Relaxed crystal structures

CaMg3CdTe5 (P21), relaxed in r2SCAN+rVV10:
{"group": "P2_1", "cell": {"a": 8.074, "b": 7.5, "c": 12.401, "beta": 109.05}, "sites": [["Mg", "2a", 0.3369, 0.0019, -0.0001], ["Cd", "2a", 0.9309, 0.0037, 0.2108], ["Mg", "2a", 0.5322, 0.0017, 0.3965], ["Mg", "2a", 0.133, 0, 0.5948], ["Ca", "2a", 0.7318, -0.0083, 0.7991], ["Te", "2a", 0.3339, 0.3719, -0.016], ["Te", "2a", 0.9067, 0.3805, 0.2025], ["Te", "2a", 0.5514, 0.3713, 0.4178], ["Te", "2a", 0.1375, 0.373, 0.5936], ["Te", "2a", 0.736, 0.4025, 0.8025]]}

Mg3CdBeTe5 (P21), relaxed in r2SCAN+rVV10:
{"group": "P2_1", "cell": {"a": 7.682, "b": 7.273, "c": 11.78, "beta": 109.12}, "sites": [["Mg", "2a", 0.3286, -0.002, 0.0012], ["Cd", "2a", 0.9394, 0.0002, 0.1867], ["Mg", "2a", 0.5324, -0.002, 0.4033], ["Mg", "2a", 0.1359, -0.0017, 0.6065], ["Be", "2a", 0.7286, -0.0025, 0.7988], ["Te", "2a", 0.3388, 0.381, 0.024], ["Te", "2a", 0.9664, 0.3883, 0.1971], ["Te", "2a", 0.5119, 0.3809, 0.3817], ["Te", "2a", 0.1285, 0.3799, 0.6031], ["Te", "2a", 0.7204, 0.3366, 0.7977]]}

Mg2CdBe2Te5 (P21), relaxed in r2SCAN+rVV10:
{"group": "P2_1", "cell": {"a": 7.397, "b": 7.116, "c": 11.518, "beta": 108.68}, "sites": [["Mg", "2a", 0.3243, -0.002, -0.0101], ["Cd", "2a", 0.9441, 0.0023, 0.2063], ["Mg", "2a", 0.5444, -0.001, 0.4108], ["Be", "2a", 0.1228, -0.0039, 0.5984], ["Be", "2a", 0.7209, 0.0021, 0.7915], ["Te", "2a", 0.322, 0.3846, 0.019], ["Te", "2a", 0.9678, 0.3978, 0.2225], ["Te", "2a", 0.5499, 0.3893, 0.3828], ["Te", "2a", 0.1058, 0.3453, 0.5805], ["Te", "2a", 0.7096, 0.3445, 0.7978]]}

Mg2CdBe2Te5 (C2), relaxed in r2SCAN+rVV10:
{"group": "C2", "cell": {"a": 13.867, "b": 6.157, "c": 9.769, "beta": 136.54}, "sites": [["Cd", "2a", 0, 0, 0], ["Be", "4c", 0.3936, 0.0001, 0.1967], ["Mg", "4c", 0.8059, -0.002, 0.3988], ["Te", "4c", 0.207, 0.2506, 0.0797], ["Te", "4c", 0.9138, 0.7135, 0.7021], ["Te", "2b", 0, 0.2977, 0.5]]}

Mg3Cd2Be5Te10 (P1), relaxed in r2SCAN+rVV10:
{"group": "P1", "cell": {"a": 7.298, "b": 7.04, "c": 11.343, "alpha": 90.04, "beta": 108.75, "gamma": 89.93}, "sites": [["Be", "1a", 0.324, 0, 0.99], ["Cd", "1a", 0.9393, 0.002, 0.201], ["Mg", "1a", 0.5373, -0.0007, 0.3968], ["Be", "1a", 0.1329, 0.9998, 0.6074], ["Be", "1a", 0.7266, 0.0063, 0.798], ["Mg", "1a", 0.6684, 0.5027, 0.0089], ["Cd", "1a", 0.0685, 0.5089, 0.799], ["Mg", "1a", 0.4589, 0.5028, 0.588], ["Be", "1a", 0.8806, 0.4997, 0.4007], ["Be", "1a", 0.2803, 0.4998, 0.1978], ["Te", "1a", 0.3252, 0.3484, 0.0158], ["Te", "1a", 0.9698, 0.4018, 0.2191], ["Te", "1a", 0.5498, 0.3944, 0.3784], ["Te", "1a", 0.1088, 0.3487, 0.582], ["Te", "1a", 0.716, 0.3511, 0.7986], ["Te", "1a", 0.6422, 0.8944, 0.9803], ["Te", "1a", 0.0575, 0.9069, 0.7988], ["Te", "1a", 0.46, 0.8953, 0.6145], ["Te", "1a", 0.9011, 0.8497, 0.4234], ["Te", "1a", 0.2841, 0.8496, 0.1762]]}

Mg2CdBe2Te5 (P21), relaxed in r2SCAN+rVV10:
{"group": "P2_1", "cell": {"a": 7.556, "b": 7.068, "c": 11.406, "beta": 109.6}, "sites": [["Be", "2a", 0.3376, 0, -0.011], ["Cd", "2a", 0.9229, 0.0049, 0.2044], ["Mg", "2a", 0.5354, -0.0009, 0.3931], ["Be", "2a", 0.1297, -0.0004, 0.5997], ["Mg", "2a", 0.7324, -0.0004, 0.806], ["Te", "2a", 0.365, 0.3488, -0.0012], ["Te", "2a", 0.9127, 0.4037, 0.2038], ["Te", "2a", 0.564, 0.3911, 0.4033], ["Te", "2a", 0.1113, 0.3487, 0.5764], ["Te", "2a", 0.7368, 0.391, 0.8285]]}

Mg2CdBe2Te5 (Cc), relaxed in r2SCAN+rVV10:
{"group": "Cc", "cell": {"a": 21.803, "b": 7.392, "c": 11.195, "beta": 140.45}, "sites": [["Cd", "4a", 0, 0.3324, 0], ["Mg", "4a", 0.8916, 0.8457, -0.009], ["Mg", "4a", 0.785, 0.3344, -0.0167], ["Be", "4a", 0.6869, 0.8243, -0.0168], ["Be", "4a", 0.5976, 0.3248, 0.0034], ["Te", "4a", 0.142, 0.3537, 0.392], ["Te", "4a", 0.0586, 0.8606, 0.3829], ["Te", "4a", 0.9522, 0.3095, 0.3691], ["Te", "4a", 0.8267, 0.8155, 0.3267], ["Te", "4a", 0.7283, 0.312, 0.351]]}
